Relaxed point defects in Zn2Ti3O8 (P4332)

Each is one defect in a periodic cell, named by the atoms that it adds and removes. Nearby atoms may have rearranged, and its site needn't be the most stable one. Unless it was free, the lattice is the bulk crystal's, which may come from another functional.

One interstitial C atom (CO64Ti24Zn16, charge +2), loosely relaxed in r2SCAN:
105
Lattice="8.3751 8.3751 0 8.3751 0 -8.3751 0 8.3751 -8.3751" pbc="T T T"
Zn 16.651 16.553 -16.634
Zn 14.571 14.712 -14.704
Zn 10.297 10.766 -14.519
O 13.453 13.438 -13.772
Ti 7.398 9.429 -13.677
Ti 13.652 11.597 -13.651
O 7.228 7.455 -13.506
O 11.615 11.675 -13.476
Ti 11.508 13.755 -13.493
O 9.237 9.577 -13.435
Zn 8.41 12.534 -12.483
Ti 7.364 7.179 -11.674
O 7.448 9.232 -11.659
O 11.364 9.541 -11.663
O 13.45 11.36 -11.703
O 11.402 13.454 -11.661
Ti 9.518 9.313 -11.527
O 7.459 5.339 -11.389
O 5.383 7.369 -11.44
O 9.297 7.454 -11.445
O 9.55 11.381 -11.384
Ti 11.602 11.499 -11.426
Zn 6.364 10.411 -10.565
Zn 14.708 10.446 -10.541
Zn 10.351 14.549 -10.456
Zn 10.442 6.297 -10.412
O 7.187 7.162 -9.61
Ti 5.132 7.284 -9.621
O 9.283 9.561 -9.587
O 11.358 11.593 -9.577
O 7.438 11.657 -9.551
O 7.493 3.286 -9.538
Ti 13.503 7.367 -9.512
Ti 7.182 5.174 -9.422
O 5.372 5.306 -9.354
O 5.403 9.227 -9.365
Ti 7.2 13.491 -9.434
O 9.286 5.179 -9.286
O 3.334 6.973 -9.349
O 11.663 7.253 -9.276
O 13.746 9.325 -9.278
Ti 9.407 11.402 -9.344
O 9.248 13.443 -9.268
Ti 9.378 3.297 -9.244
Zn 8.314 8.314 -8.488
Zn 12.546 12.512 -8.383
Zn 12.503 4.304 -8.277
O 3.285 9.055 -7.804
C 2.218 9.745 -7.785
O 7.417 5.485 -7.489
O 5.105 7.447 -7.497
O 13.478 7.495 -7.466
Ti 5.352 9.477 -7.534
O 9.483 11.613 -7.48
O 7.435 13.716 -7.455
O 9.265 3.529 -7.411
O 1.261 7.086 -7.443
Ti 3.131 7.064 -7.39
O 9.57 7.305 -7.436
Ti 13.635 9.544 -7.432
Ti 11.424 7.473 -7.321
O 7.198 0.945 -7.166
O 5.147 3.016 -7.16
O 3.02 5.215 -7.191
O 11.322 5.414 -7.164
O 7.207 9.317 -7.223
O 11.685 9.314 -7.218
O 5.031 11.291 -7.236
Ti 9.247 13.528 -7.204
Ti 9.245 5.399 -7.125
Zn 6.181 6.336 -6.272
Zn 10.561 10.56 -6.282
O 5.372 1.208 -5.355
O 1.167 5.044 -5.355
O 3.273 7.128 -5.443
O 11.64 7.219 -5.362
O 5.34 9.501 -5.448
O 5.068 5.093 -5.292
O 9.526 5.231 -5.299
Ti 7.335 9.404 -5.337
Ti 5.331 3.254 -5.214
O 9.291 9.498 -5.203
O 7.169 3.022 -5.069
O 7.196 7.485 -5.065
O 7.141 11.339 -5.137
O 3.257 3.262 -5.038
Ti 3.102 5.278 -5.048
Zn 4.202 8.385 -4.267
Zn 4.273 0.059 -4.239
Zn 8.406 12.425 -4.104
Ti 9.561 9.33 -3.403
O 7.521 9.33 -3.283
O 3.027 1.165 -3.22
O 5.08 3.038 -3.235
O 2.989 5.074 -3.232
Ti 7.333 7.268 -3.193
Ti 3.263 3.103 -2.965
O 7.448 5.42 -2.986
O 5.384 7.494 -2.989
O 1.147 2.864 -2.907
O 9.29 7.545 -2.941
O 7.196 7.222 -1.165
O 2.974 3.33 -1.138
O 5.365 5.405 -0.919
O 1.373 1.245 -0.4

One interstitial C atom (CO64Ti24Zn16, charge +4), loosely relaxed in r2SCAN:
105
Lattice="8.3751 8.3751 0 8.3751 0 -8.3751 0 8.3751 -8.3751" pbc="T T T"
Zn 14.585 14.745 -14.713
Zn 10.446 10.549 -14.575
O 13.486 13.429 -13.793
Ti 7.417 9.427 -13.716
O 7.2 7.47 -13.466
O 9.269 9.538 -13.453
O 11.724 11.616 -13.515
Ti 11.511 13.712 -13.548
Ti 13.751 11.646 -13.444
Zn 8.436 12.494 -12.51
O 11.382 9.579 -11.679
O 11.389 13.436 -11.688
Ti 7.335 7.212 -11.636
O 7.479 9.279 -11.635
O 13.5 11.435 -11.625
Ti 9.523 9.299 -11.526
Ti 11.579 11.508 -11.477
O 7.432 5.378 -11.362
O 5.356 7.447 -11.391
O 9.275 7.466 -11.387
O 9.567 11.389 -11.328
Zn 6.147 10.213 -10.648
Zn 14.711 10.426 -10.455
Zn 10.392 6.217 -10.417
Zn 10.373 14.554 -10.442
Ti 5.11 7.289 -9.583
Ti 13.438 7.384 -9.557
O 9.372 9.573 -9.562
O 11.469 11.594 -9.561
O 7.476 3.282 -9.529
O 7.152 7.213 -9.55
Ti 7.227 5.121 -9.414
Ti 7.232 13.722 -9.403
Ti 9.426 3.036 -9.305
O 9.28 5.089 -9.276
O 5.373 5.376 -9.304
O 3.249 7.14 -9.27
O 11.627 7.227 -9.304
O 13.71 9.289 -9.286
Ti 9.653 11.385 -9.285
O 9.221 13.344 -9.309
O 5.243 9.25 -9.249
O 7.256 11.439 -9.082
Zn 8.415 8.269 -8.551
Zn 12.469 4.362 -8.441
Zn 16.694 8.374 -8.413
Zn 4.187 4.251 -8.293
C 6.762 10.923 -8.015
O 9.519 3.278 -7.469
O 7.465 5.348 -7.464
O 1.103 7.13 -7.462
O 13.455 7.468 -7.506
O 7.253 9.852 -7.466
O 5.63 11.366 -7.519
O 7.441 13.711 -7.461
O 9.545 7.205 -7.428
Ti 2.899 7.291 -7.363
O 5.099 7.479 -7.424
Ti 4.938 9.307 -7.389
Ti 13.606 9.53 -7.419
O 9.56 11.62 -7.434
Ti 11.404 7.448 -7.325
O 7.182 0.937 -7.183
O 5.123 3 -7.175
Ti 9.304 5.233 -7.227
O 2.964 5.353 -7.197
O 11.378 5.363 -7.205
O 3.147 9.267 -7.248
O 11.653 9.283 -7.205
Ti 9.273 13.522 -7.164
Zn 6.243 6.289 -6.322
Zn 10.568 10.513 -6.179
O 5.366 9.624 -5.488
O 5.373 1.195 -5.366
O 1.178 5.116 -5.353
O 9.574 5.088 -5.378
O 3.231 7.187 -5.407
O 11.638 7.169 -5.387
O 5.089 5.109 -5.338
Ti 5.347 3.253 -5.23
O 7.204 7.545 -5.171
Ti 7.468 9.489 -5.17
O 7.187 3.003 -5.103
O 3.288 3.298 -5.069
Ti 3.154 5.347 -5.09
O 9.282 9.526 -5.107
O 7.221 11.405 -5.094
Zn 4.234 8.421 -4.282
Zn 12.61 8.417 -4.28
Zn 0.092 4.157 -4.069
O 5.097 3.056 -3.261
O 3.032 5.101 -3.257
Ti 7.317 7.182 -3.33
O 7.439 9.308 -3.311
O 3.026 1.165 -3.25
Ti 9.589 9.297 -3.101
O 1.207 2.971 -2.996
Ti 3.242 3.153 -3.031
O 7.426 5.351 -2.989
O 5.399 7.471 -3.037
O 9.245 7.45 -3.042
O 0.937 1.172 -1.194
O 3.018 3.231 -1.165
O 7.216 7.199 -1.202
O 5.391 5.411 -0.977

One interstitial C atom (CO64Ti24Zn16), relaxed in r2SCAN:
105
Lattice="8.3751 8.3751 0 8.3751 0 -8.3751 0 8.3751 -8.3751" pbc="T T T"
Zn 14.572 14.717 -14.719
Zn 10.517 10.552 -14.624
Ti 7.412 9.451 -13.721
O 13.463 13.48 -13.72
Ti 13.702 11.636 -13.598
O 7.182 7.479 -13.5
O 9.254 9.58 -13.523
O 11.643 11.673 -13.467
Ti 11.507 13.73 -13.502
Zn 4.29 8.41 -12.609
Zn 8.425 12.529 -12.531
Ti 7.335 7.216 -11.661
O 7.436 9.283 -11.709
O 11.367 9.586 -11.651
O 11.401 13.491 -11.658
Ti 9.508 9.322 -11.551
O 13.447 11.422 -11.646
O 9.278 7.465 -11.469
O 7.435 5.372 -11.401
O 5.374 7.427 -11.382
O 9.553 11.413 -11.39
Ti 11.593 11.528 -11.412
Zn 6.341 10.424 -10.558
Zn 14.692 10.447 -10.521
Zn 10.395 6.255 -10.444
Zn 10.419 14.63 -10.43
O 9.215 9.521 -9.711
O 7.191 7.189 -9.59
O 7.463 3.301 -9.543
Ti 5.135 7.341 -9.535
Ti 13.503 7.342 -9.54
O 7.442 11.665 -9.531
O 11.335 11.655 -9.534
Ti 7.211 13.511 -9.471
Ti 7.215 5.154 -9.448
Ti 9.413 3.087 -9.336
O 9.277 5.118 -9.3
O 5.368 5.38 -9.308
O 3.288 7.234 -9.305
O 11.645 7.22 -9.306
O 5.352 9.306 -9.307
O 13.707 9.3 -9.3
Ti 9.409 11.431 -9.345
O 9.234 13.576 -9.318
Zn 8.327 8.336 -8.461
Zn 4.122 4.271 -8.311
Zn 12.52 4.257 -8.329
O 9.535 3.31 -7.488
O 7.466 5.38 -7.481
O 9.571 7.208 -7.465
O 1.192 7.321 -7.466
O 5.087 7.492 -7.495
O 13.484 7.462 -7.505
Ti 5.239 9.554 -7.462
O 9.464 10.565 -7.509
O 7.424 13.718 -7.475
Ti 11.428 7.397 -7.37
Ti 13.623 9.544 -7.448
Ti 3.044 7.487 -7.342
Ti 9.259 13.766 -7.274
O 7.175 0.959 -7.206
O 5.111 3.017 -7.209
Ti 9.303 5.26 -7.235
O 2.92 5.358 -7.207
O 11.38 5.383 -7.195
O 11.701 9.244 -7.202
O 3.281 9.324 -7.241
O 7.161 9.276 -7.186
O 5.126 11.397 -7.194
C 9.299 11.728 -7.169
Zn 6.209 6.358 -6.357
Zn 10.84 10.115 -5.759
O 5.351 1.212 -5.392
O 5.089 5.122 -5.386
O 9.553 5.149 -5.388
O 3.294 7.226 -5.42
O 11.638 7.199 -5.381
O 5.358 9.587 -5.38
Ti 5.335 3.313 -5.258
O 1.168 5.388 -5.293
Ti 7.386 9.414 -5.332
O 7.174 3.036 -5.136
O 3.257 3.347 -5.107
Ti 3.039 5.383 -5.144
O 7.179 7.471 -5.092
O 7.177 11.385 -5.11
O 9.217 9.472 -5.049
Zn 0.09 4.172 -4.209
Zn 4.233 8.453 -4.248
O 2.966 1.215 -3.396
O 5.085 3.04 -3.294
O 3.048 5.122 -3.274
O 7.442 9.29 -3.26
Ti 7.306 7.239 -3.249
Ti 9.484 9.326 -3.101
O 1.186 3.035 -3.016
Ti 3.249 3.201 -3.033
O 7.412 5.384 -3.03
O 5.356 7.46 -3.014
O 9.264 7.484 -3.022
O 0.931 1.223 -1.186
O 3.007 3.268 -1.193
O 7.167 7.206 -1.201
O 5.361 5.383 -0.966
Zn 8.283 8.37 -0.088

One interstitial C atom (CO64Ti24Zn16, charge -2), loosely relaxed in r2SCAN:
105
Lattice="8.3751 8.3751 0 8.3751 0 -8.3751 0 8.3751 -8.3751" pbc="T T T"
Zn 14.628 14.692 -14.691
Zn 10.524 10.504 -14.592
Ti 7.416 9.425 -13.715
O 13.496 13.445 -13.72
Ti 13.717 11.609 -13.621
O 11.68 11.611 -13.459
Ti 11.518 13.688 -13.493
O 7.221 7.444 -13.442
O 9.293 9.541 -13.442
Zn 8.44 12.469 -12.477
O 11.391 9.544 -11.659
O 13.499 11.427 -11.673
Ti 7.351 7.242 -11.609
O 7.496 9.269 -11.609
O 11.412 13.432 -11.634
Ti 9.547 9.307 -11.518
O 7.48 5.389 -11.377
O 5.385 7.445 -11.363
O 9.309 7.457 -11.396
O 9.587 11.353 -11.359
Ti 11.654 11.493 -11.395
Zn 14.838 10.494 -10.617
Zn 6.347 10.421 -10.516
Zn 10.418 6.196 -10.42
Zn 10.426 14.585 -10.42
O 7.549 3.341 -9.582
O 11.388 11.654 -9.56
O 7.21 7.193 -9.542
Ti 5.146 7.318 -9.523
Ti 13.535 7.423 -9.498
O 9.346 9.549 -9.535
O 7.502 11.644 -9.548
Ti 7.263 5.154 -9.408
Ti 7.21 13.521 -9.427
Ti 9.454 3.05 -9.315
O 5.398 5.368 -9.306
O 3.298 7.204 -9.292
O 5.357 9.281 -9.283
C 14.108 9.347 -9.292
Ti 9.432 11.402 -9.314
O 9.316 13.457 -9.273
O 9.303 5.099 -9.243
O 11.597 6.992 -9.179
O 12.718 9.215 -9.236
Zn 8.374 8.304 -8.406
Zn 4.168 4.223 -8.318
Zn 12.505 4.274 -8.322
O 9.539 3.242 -7.466
O 1.208 7.197 -7.469
O 5.108 7.464 -7.469
O 9.552 11.656 -7.463
O 7.493 13.722 -7.451
O 7.46 5.311 -7.449
O 9.527 7.137 -7.369
O 13.458 7.419 -7.406
Ti 5.25 9.52 -7.436
Ti 13.553 9.461 -7.427
Ti 3.046 7.427 -7.333
Ti 11.422 7.392 -7.349
Ti 9.336 13.613 -7.25
Ti 9.319 5.221 -7.185
O 3.026 5.379 -7.192
O 3.29 9.275 -7.216
O 7.206 9.305 -7.207
O 5.119 11.363 -7.205
O 7.29 0.887 -7.123
O 5.071 2.998 -7.137
O 11.359 5.304 -7.121
O 11.543 9.18 -6.985
Zn 6.233 6.326 -6.335
Zn 10.522 10.561 -6.198
O 1.199 5.123 -5.387
O 3.267 7.196 -5.375
Ti 7.467 9.411 -5.351
O 5.4 9.547 -5.385
O 5.412 1.188 -5.318
Ti 5.346 3.239 -5.255
O 5.105 5.102 -5.335
O 9.553 5.075 -5.34
O 11.644 7.116 -5.291
O 7.196 3.013 -5.115
O 3.289 3.299 -5.073
Ti 3.154 5.344 -5.129
O 7.24 7.451 -5.12
O 9.297 9.544 -5.103
O 7.205 11.372 -5.118
Zn 4.241 0.044 -4.259
Zn 4.282 8.416 -4.233
Zn 0.076 4.138 -4.139
O 3.022 1.184 -3.26
O 5.103 3.028 -3.263
O 3.033 5.098 -3.292
Ti 7.322 7.201 -3.259
O 7.529 9.255 -3.343
Ti 9.539 9.296 -3.144
O 1.209 3.002 -3.013
Ti 3.263 3.131 -3.043
O 7.453 5.354 -3.024
O 5.405 7.405 -3.029
O 9.322 7.454 -3.041
O 0.945 1.19 -1.201
O 3.024 3.264 -1.19
O 7.276 7.123 -1.215
O 5.411 5.328 -0.911
Zn 8.3 8.336 -0.086

One interstitial C atom (CO64Ti24Zn16, charge -1, atomic moments summing to 0.8 μB), loosely relaxed in r2SCAN:
105
Lattice="8.3751 8.3751 0 8.3751 0 -8.3751 0 8.3751 -8.3751" pbc="T T T"
Zn 14.633 14.696 -14.694
Zn 10.531 10.498 -14.594
Ti 7.433 9.42 -13.712
O 13.492 13.449 -13.74
Ti 13.724 11.613 -13.633
O 11.679 11.622 -13.471
Ti 11.517 13.677 -13.498
O 7.224 7.442 -13.445
O 9.298 9.535 -13.449
Zn 8.43 12.48 -12.481
O 11.392 9.557 -11.662
O 13.49 11.452 -11.686
Ti 7.354 7.234 -11.611
O 7.5 9.266 -11.616
O 11.408 13.445 -11.644
Ti 9.548 9.311 -11.517
O 7.483 5.381 -11.376
O 5.39 7.431 -11.362
O 9.313 7.461 -11.394
O 9.579 11.362 -11.362
Ti 11.646 11.502 -11.405
Zn 14.867 10.527 -10.687
Zn 6.349 10.411 -10.519
Zn 10.415 6.197 -10.417
Zn 10.432 14.584 -10.414
O 7.547 3.331 -9.58
O 11.384 11.67 -9.564
O 7.213 7.186 -9.545
Ti 5.148 7.312 -9.522
Ti 13.503 7.297 -9.482
O 9.352 9.551 -9.536
O 7.493 11.644 -9.542
Ti 7.261 5.153 -9.41
Ti 7.243 13.502 -9.422
Ti 9.455 3.041 -9.32
O 5.401 5.361 -9.301
O 3.301 7.199 -9.288
O 5.363 9.274 -9.283
O 12.748 9.32 -9.256
C 14.047 9.467 -9.319
Ti 9.442 11.399 -9.317
O 9.298 13.465 -9.276
O 9.309 5.093 -9.246
O 11.612 7.042 -9.196
Zn 8.366 8.308 -8.419
Zn 4.167 4.224 -8.309
Zn 12.502 4.248 -8.312
O 9.54 3.238 -7.466
O 1.21 7.191 -7.461
O 5.11 7.46 -7.468
O 9.555 11.659 -7.466
O 7.492 13.718 -7.456
O 7.462 5.311 -7.45
O 9.525 7.141 -7.384
O 13.464 7.433 -7.44
Ti 13.547 9.444 -7.365
Ti 5.253 9.512 -7.437
Ti 3.052 7.422 -7.328
Ti 11.381 7.391 -7.308
O 5.077 2.974 -7.15
Ti 9.312 5.195 -7.193
O 3.024 5.373 -7.186
O 3.294 9.271 -7.214
O 7.21 9.295 -7.203
O 5.129 11.36 -7.211
Ti 9.341 13.614 -7.234
O 7.268 0.872 -7.126
O 11.356 5.313 -7.138
O 11.543 9.184 -7.006
Zn 6.236 6.325 -6.335
Zn 10.515 10.561 -6.195
O 1.201 5.123 -5.379
O 3.28 7.19 -5.37
Ti 7.466 9.405 -5.354
O 5.401 9.552 -5.382
O 5.407 1.172 -5.319
O 5.111 5.092 -5.34
O 9.553 5.077 -5.348
O 11.648 7.122 -5.314
Ti 5.348 3.237 -5.249
O 7.196 3.006 -5.119
O 3.292 3.293 -5.074
Ti 3.157 5.341 -5.124
O 7.213 7.447 -5.095
O 9.301 9.527 -5.102
O 7.21 11.365 -5.111
Zn 4.245 0.027 -4.239
Zn 4.279 8.423 -4.235
Zn 0.081 4.135 -4.137
O 3.028 1.176 -3.256
O 5.111 3.023 -3.268
O 3.041 5.096 -3.283
O 7.537 9.254 -3.339
Ti 7.331 7.217 -3.24
Ti 9.552 9.293 -3.146
O 1.214 2.991 -3.014
Ti 3.27 3.128 -3.043
O 7.448 5.365 -3.007
O 9.307 7.448 -3.022
O 5.388 7.451 -2.974
O 0.947 1.184 -1.199
O 3.025 3.257 -1.191
O 7.229 7.145 -1.188
O 5.398 5.335 -0.914
Zn 8.319 8.331 -0.072

One interstitial C atom (CO64Ti24Zn16, charge +1, atomic moments summing to 0.8 μB), loosely relaxed in r2SCAN:
105
Lattice="8.3751 8.3751 0 8.3751 0 -8.3751 0 8.3751 -8.3751" pbc="T T T"
Zn 16.611 16.592 -16.611
Zn 14.585 14.693 -14.698
Zn 10.404 10.586 -14.525
O 13.463 13.432 -13.73
Ti 7.379 9.425 -13.647
Ti 13.655 11.589 -13.619
O 11.638 11.623 -13.457
Ti 11.513 13.725 -13.481
O 7.156 7.445 -13.433
O 9.244 9.51 -13.443
Zn 4.32 8.397 -12.641
Zn 8.391 4.111 -12.465
Zn 8.435 12.519 -12.481
O 13.458 11.345 -11.662
Ti 7.323 7.193 -11.596
O 7.438 9.251 -11.625
O 11.366 9.522 -11.636
O 11.403 13.44 -11.636
Ti 9.522 9.291 -11.514
O 5.343 7.396 -11.35
O 9.261 7.442 -11.385
O 9.56 11.354 -11.374
Ti 11.611 11.486 -11.396
O 7.413 5.347 -11.335
Zn 6.306 10.428 -10.559
Zn 14.719 10.424 -10.504
Zn 10.421 6.243 -10.38
Zn 10.372 14.558 -10.422
O 9.303 9.545 -9.57
O 7.445 11.643 -9.554
O 11.366 11.602 -9.555
O 7.527 3.243 -9.515
O 7.157 7.171 -9.53
Ti 5.102 7.308 -9.526
Ti 13.51 7.353 -9.503
Ti 7.217 5.111 -9.377
Ti 7.217 13.491 -9.418
Ti 9.478 3.133 -9.306
O 9.272 5.132 -9.254
O 5.373 5.361 -9.258
O 3.26 7.115 -9.265
O 11.664 7.233 -9.27
O 5.334 9.277 -9.32
O 13.739 9.307 -9.258
Ti 9.404 11.391 -9.329
O 9.258 13.441 -9.249
Zn 8.367 8.28 -8.459
C 1.487 9.276 -8.498
Zn 12.536 4.292 -8.278
Zn 12.5 12.577 -8.331
O 2.543 9.251 -7.622
O 13.476 7.472 -7.454
Ti 5.467 9.512 -7.488
O 9.518 11.573 -7.473
O 9.589 3.407 -7.41
O 7.45 5.395 -7.432
O 9.582 7.224 -7.415
O 5.014 7.59 -7.434
Ti 13.601 9.545 -7.408
O 7.402 13.629 -7.442
O 1.112 6.998 -7.273
Ti 2.942 7.254 -7.331
Ti 11.429 7.43 -7.31
O 5.144 3.026 -7.183
O 2.988 5.329 -7.191
Ti 9.306 5.274 -7.167
O 7.27 9.347 -7.209
O 11.671 9.283 -7.181
O 5.034 11.305 -7.202
Ti 9.232 13.485 -7.165
O 7.12 0.91 -7.104
O 11.388 5.407 -7.149
Zn 6.206 6.407 -6.324
Zn 10.581 10.55 -6.228
O 3.233 7.224 -5.422
O 5.359 9.522 -5.435
O 5.363 1.25 -5.337
O 1.179 5.047 -5.334
O 5.097 5.155 -5.349
O 9.559 5.167 -5.32
O 11.648 7.184 -5.341
Ti 7.419 9.441 -5.255
Ti 5.367 3.306 -5.244
O 9.294 9.519 -5.176
O 7.205 3.021 -5.096
O 3.307 3.354 -5.117
Ti 3.132 5.343 -5.108
O 7.209 7.507 -5.056
O 7.151 11.361 -5.106
Zn 4.252 8.405 -4.239
O 3.094 1.271 -3.471
O 5.12 3.115 -3.282
O 3.036 5.167 -3.286
O 7.549 9.332 -3.26
Ti 9.663 9.349 -3.315
Ti 7.37 7.259 -3.19
O 1.206 2.976 -3.036
Ti 3.279 3.21 -3.043
O 7.48 5.415 -2.987
O 5.415 7.497 -2.977
O 9.329 7.529 -2.993
O 1.778 1.235 -1.337
O 3.065 3.446 -1.23
O 7.208 7.2 -1.146
O 5.382 5.401 -0.933

One interstitial C atom (CO64Ti24Zn16, charge +3, atomic moments summing to 0.8 μB), loosely relaxed in r2SCAN:
105
Lattice="8.3751 8.3751 0 8.3751 0 -8.3751 0 8.3751 -8.3751" pbc="T T T"
Zn 16.568 16.432 -16.562
Zn 14.559 14.702 -14.701
Zn 10.198 10.855 -14.45
Ti 7.388 9.414 -13.68
O 13.452 13.445 -13.748
Ti 13.666 11.603 -13.643
O 7.21 7.449 -13.5
O 9.26 9.53 -13.488
O 11.628 11.661 -13.492
Ti 11.523 13.758 -13.485
Zn 8.402 12.528 -12.47
Ti 7.351 7.182 -11.665
O 7.459 9.24 -11.671
O 11.368 9.538 -11.672
O 13.455 11.358 -11.699
O 11.397 13.454 -11.657
O 9.285 7.45 -11.451
Ti 9.528 9.303 -11.539
O 7.436 5.346 -11.377
O 5.37 7.395 -11.422
O 9.555 11.365 -11.399
Ti 11.61 11.494 -11.427
Zn 6.37 10.401 -10.562
Zn 14.717 10.442 -10.536
Zn 10.458 6.319 -10.438
Zn 10.372 14.558 -10.43
O 7.162 7.179 -9.592
Ti 5.107 7.338 -9.608
O 9.299 9.55 -9.601
O 7.446 11.646 -9.551
O 11.36 11.586 -9.584
O 7.486 3.308 -9.541
Ti 13.501 7.358 -9.53
Ti 7.135 5.186 -9.411
Ti 7.194 13.478 -9.44
Ti 9.382 3.37 -9.329
O 9.281 5.204 -9.308
O 5.328 5.35 -9.337
O 3.291 7.098 -9.308
O 11.661 7.256 -9.278
O 5.351 9.267 -9.345
O 13.749 9.314 -9.286
Ti 9.411 11.395 -9.348
O 9.254 13.441 -9.264
Zn 8.334 8.308 -8.495
Zn 12.542 12.497 -8.384
Zn 12.502 4.299 -8.281
C 2.143 9.725 -7.92
O 3.208 9.17 -7.608
O 9.361 3.49 -7.456
O 7.424 5.454 -7.484
O 5.083 7.495 -7.476
O 13.477 7.489 -7.472
Ti 5.414 9.508 -7.508
O 9.489 11.603 -7.482
O 7.436 13.728 -7.459
Ti 3.124 7.045 -7.352
O 1.259 7.081 -7.413
O 9.567 7.288 -7.425
Ti 13.635 9.541 -7.444
Ti 11.435 7.471 -7.326
O 7.2 0.938 -7.173
O 5.157 3.014 -7.17
O 3.025 5.214 -7.191
O 11.327 5.415 -7.166
O 7.239 9.339 -7.228
O 11.688 9.311 -7.223
O 5.065 11.316 -7.229
Ti 9.244 13.508 -7.201
Ti 9.258 5.405 -7.126
Zn 6.181 6.344 -6.282
Zn 10.572 10.559 -6.282
O 5.361 9.51 -5.45
O 5.377 1.206 -5.363
O 1.179 5.031 -5.351
O 3.272 7.119 -5.42
O 11.634 7.217 -5.363
O 5.074 5.091 -5.302
O 9.528 5.185 -5.317
Ti 7.359 9.411 -5.317
Ti 5.353 3.257 -5.232
O 9.307 9.491 -5.202
O 7.192 3.011 -5.093
O 7.205 7.488 -5.073
O 7.154 11.343 -5.129
O 3.274 3.256 -5.035
Ti 3.106 5.264 -5.029
Zn 4.273 0.061 -4.251
Zn 4.216 8.392 -4.275
Zn 8.401 12.444 -4.098
Ti 9.571 9.312 -3.406
O 7.531 9.325 -3.288
O 3.034 1.161 -3.214
O 5.103 3.036 -3.244
O 3.001 5.058 -3.216
Ti 7.335 7.252 -3.204
Ti 3.295 3.084 -2.972
O 7.441 5.408 -2.991
O 5.388 7.488 -3.002
O 9.296 7.532 -2.952
O 1.15 2.865 -2.907
O 7.187 7.201 -1.181
O 2.979 3.29 -1.133
O 5.361 5.394 -0.928
O 1.329 1.176 -0.473

One interstitial C atom (CO64Ti24Zn16, charge +4), loosely relaxed in HSE06:
105
Lattice="8.3751 8.3751 0 8.3751 0 -8.3751 0 8.3751 -8.3751" pbc="T T T"
Zn 14.596 14.731 -14.701
Zn 10.436 10.541 -14.586
O 13.481 13.401 -13.793
Ti 7.404 9.426 -13.7
Ti 11.509 13.694 -13.562
O 11.722 11.609 -13.518
O 7.19 7.476 -13.438
O 9.242 9.552 -13.448
Ti 13.739 11.637 -13.426
Zn 8.462 4.17 -12.454
Zn 8.424 12.504 -12.518
O 11.357 9.589 -11.694
O 11.378 13.424 -11.714
Ti 7.338 7.227 -11.623
O 7.474 9.284 -11.632
O 13.471 11.434 -11.623
Ti 9.51 9.317 -11.53
Ti 11.558 11.508 -11.487
O 7.445 5.405 -11.354
O 5.363 7.457 -11.362
O 9.271 7.495 -11.381
O 9.561 11.394 -11.329
Zn 6.129 10.21 -10.643
Zn 10.38 14.56 -10.453
Zn 10.402 6.23 -10.43
Zn 14.7 10.439 -10.439
Ti 5.123 7.289 -9.569
O 9.366 9.598 -9.575
O 11.459 11.6 -9.584
O 7.482 3.311 -9.539
O 7.157 7.215 -9.547
Ti 13.449 7.387 -9.543
Ti 7.241 5.138 -9.413
Ti 7.239 13.738 -9.397
Ti 9.426 3.052 -9.32
O 9.285 5.095 -9.281
O 5.4 5.384 -9.288
O 3.274 7.126 -9.263
O 11.656 7.217 -9.297
O 13.723 9.281 -9.256
Ti 9.654 11.393 -9.293
O 9.218 13.342 -9.318
O 5.247 9.238 -9.229
O 7.256 11.446 -9.068
Zn 8.433 8.277 -8.552
Zn 12.472 4.363 -8.461
Zn 16.702 8.386 -8.399
Zn 4.198 4.237 -8.301
C 6.753 10.925 -8.008
O 9.531 3.284 -7.498
O 7.495 5.359 -7.47
O 1.135 7.125 -7.474
O 13.46 7.461 -7.499
O 7.256 9.856 -7.465
O 5.62 11.356 -7.531
O 9.576 11.629 -7.456
O 7.468 13.724 -7.467
O 9.573 7.196 -7.443
Ti 2.917 7.277 -7.368
O 5.109 7.477 -7.419
Ti 4.941 9.29 -7.385
Ti 13.606 9.513 -7.402
Ti 11.418 7.431 -7.323
O 7.174 0.925 -7.153
O 5.112 2.969 -7.166
Ti 9.319 5.232 -7.24
O 2.969 5.351 -7.202
O 11.383 5.356 -7.21
O 3.164 9.247 -7.246
O 11.66 9.25 -7.192
Ti 9.286 13.52 -7.18
Zn 6.255 6.276 -6.31
Zn 10.558 10.5 -6.188
O 5.366 9.631 -5.497
O 5.368 1.188 -5.36
O 1.187 5.104 -5.384
O 5.082 5.08 -5.35
O 9.582 5.073 -5.404
O 11.647 7.138 -5.392
O 3.245 7.161 -5.418
Ti 5.333 3.238 -5.229
O 7.159 2.996 -5.091
O 3.282 3.292 -5.076
Ti 3.158 5.335 -5.105
O 7.197 7.555 -5.143
Ti 7.455 9.494 -5.148
O 9.25 9.533 -5.101
O 7.197 11.399 -5.075
Zn 4.228 8.417 -4.279
Zn 12.598 8.401 -4.271
O 2.995 1.17 -3.261
O 5.067 3.041 -3.268
O 3.021 5.095 -3.286
Ti 7.315 7.194 -3.318
O 7.437 9.315 -3.302
Ti 9.577 9.31 -3.096
O 1.202 2.975 -3.001
Ti 3.227 3.153 -3.046
O 7.428 5.38 -2.979
O 5.407 7.488 -3.01
O 9.234 7.477 -3.031
O 0.923 1.199 -1.201
O 3.008 3.248 -1.196
O 7.218 7.202 -1.195
O 5.416 5.421 -0.969
